Relaxed structures: InAu2Bi

In InAu2Bi, a fraction x of the Bi atoms was replaced by Sb. Every composition used one cell of 16 atoms with 4 of these sites, and the atoms and the lattice relaxed.

InAu2Bi (Pmma), relaxed in BEEF-vdW (VASP):
{"group": "Pmma", "cell": {"a": 5.761, "b": 4.617, "c": 7.911}, "sites": [["Au", "2a", 0, 0, 0], ["Au", "2d", 0, 0.5, 0.5], ["Bi", "2f", 0.25, 0.5, 0.8371], ["In", "2e", 0.25, 0, 0.3355]]}

In4Au8Bi3Sb (Fmm2), relaxed in PBEsol (VASP):
{"group": "Fmm2", "cell": {"a": 8.77, "b": 11.11, "c": 15.346}, "sites": [["Au", "8c", 0, 0.1237, 0.8811], ["Au", "8c", 0, 0.1252, 0.3754], ["Au", "16e", 0.2418, 0.1248, 0.1235], ["Bi", "4a", 0, 0, 0.5425], ["Bi", "8c", 0, 0.2414, 0.7108], ["In", "8b", 0.25, 0.25, 0.4583], ["In", "8d", 0.2499, 0, 0.7922], ["Sb", "4a", 0, 0, 0.0429]]}

In4Au8Bi3Sb (Fmm2), relaxed in BEEF-vdW (VASP):
{"group": "Fmm2", "cell": {"a": 9.128, "b": 11.529, "c": 15.746}, "sites": [["Au", "8c", 0, 0.1237, 0.8809], ["Au", "8c", 0, 0.125, 0.3759], ["Au", "16e", 0.2405, 0.1248, 0.1233], ["Bi", "4a", 0, 0, 0.5458], ["Bi", "8c", 0, 0.2397, 0.709], ["In", "8b", 0.25, 0.25, 0.4576], ["In", "8d", 0.2496, 0, 0.2924], ["Sb", "4a", 0, 0, 0.0444]]}

In2Au4BiSb (Pmm2), relaxed in r2SCAN (VASP):
{"group": "Pmm2", "cell": {"a": 4.376, "b": 5.63, "c": 7.673}, "sites": [["Au", "2g", 0, 0.2517, 0.7576], ["Au", "2h", 0.5, 0.2527, 0.2392], ["Bi", "1c", 0.5, 0, 0.5758], ["In", "1a", 0, 0, 0.0842], ["In", "1b", 0, 0.5, 0.4173], ["Sb", "1d", 0.5, 0.5, 0.9142]]}

In2Au4BiSb (Pmm2), relaxed in PBEsol (VASP):
{"group": "Pmm2", "cell": {"a": 4.354, "b": 5.563, "c": 7.617}, "sites": [["Au", "2g", 0, 0.2516, 0.7574], ["Au", "2h", 0.5, 0.2525, 0.2393], ["Bi", "1c", 0.5, 0, 0.5768], ["In", "1a", 0, 0, 0.0848], ["In", "1b", 0, 0.5, 0.4169], ["Sb", "1d", 0.5, 0.5, 0.9133]]}

In2Au4BiSb (Pmm2), relaxed in BEEF-vdW (VASP):
{"group": "Pmm2", "cell": {"a": 4.517, "b": 5.768, "c": 7.834}, "sites": [["Au", "2g", 0, 0.2515, 0.7579], ["Au", "2h", 0.5, 0.2528, 0.2389], ["Bi", "1c", 0.5, 0, 0.5789], ["In", "1a", 0, 0, 0.0856], ["In", "1b", 0, 0.5, 0.4171], ["Sb", "1d", 0.5, 0.5, 0.9101]]}

In4Au8BiSb3 (Fmm2), relaxed in PBEsol (VASP):
{"group": "Fmm2", "cell": {"a": 8.607, "b": 11.127, "c": 15.195}, "sites": [["Au", "8c", 0, 0.1247, 0.8769], ["Au", "8c", 0, 0.1266, 0.3707], ["Au", "16e", 0.2422, 0.1255, 0.1281], ["Bi", "4a", 0, 0, 0.5395], ["In", "8b", 0.25, 0.25, 0.4606], ["In", "8d", 0.2491, 0, 0.7925], ["Sb", "4a", 0, 0, 0.0412], ["Sb", "8c", 0, 0.2421, 0.7103]]}

In4Au8BiSb3 (Fmm2), relaxed in BEEF-vdW (VASP):
{"group": "Fmm2", "cell": {"a": 8.95, "b": 11.538, "c": 15.578}, "sites": [["Au", "8c", 0, 0.1246, 0.8762], ["Au", "8c", 0, 0.1268, 0.3713], ["Au", "16e", 0.2412, 0.1256, 0.1282], ["Bi", "4a", 0, 0, 0.5419], ["In", "8b", 0.25, 0.25, 0.4599], ["In", "8d", 0.2498, 0, 0.7933], ["Sb", "4a", 0, 0, 0.0421], ["Sb", "8c", 0, 0.2406, 0.7085]]}

InAu2Sb (Pmma), relaxed in r2SCAN (VASP):
{"group": "Pmma", "cell": {"a": 5.622, "b": 4.293, "c": 7.626}, "sites": [["Au", "2a", 0, 0, 0], ["Au", "2d", 0, 0.5, 0.5], ["In", "2e", 0.25, 0, 0.3302], ["Sb", "2f", 0.25, 0.5, 0.8278]]}

InAu2Sb (Pmma), relaxed in PBEsol (VASP):
{"group": "Pmma", "cell": {"a": 5.561, "b": 4.269, "c": 7.572}, "sites": [["Au", "2a", 0, 0, 0], ["Au", "2d", 0, 0.5, 0.5], ["In", "2e", 0.25, 0, 0.3308], ["Sb", "2f", 0.25, 0.5, 0.8291]]}

InAu2Sb (Pmma), relaxed in BEEF-vdW (VASP):
{"group": "Pmma", "cell": {"a": 5.763, "b": 4.432, "c": 7.766}, "sites": [["Au", "2a", 0, 0, 0], ["Au", "2d", 0, 0.5, 0.5], ["In", "2e", 0.25, 0, 0.332], ["Sb", "2f", 0.25, 0.5, 0.8321]]}
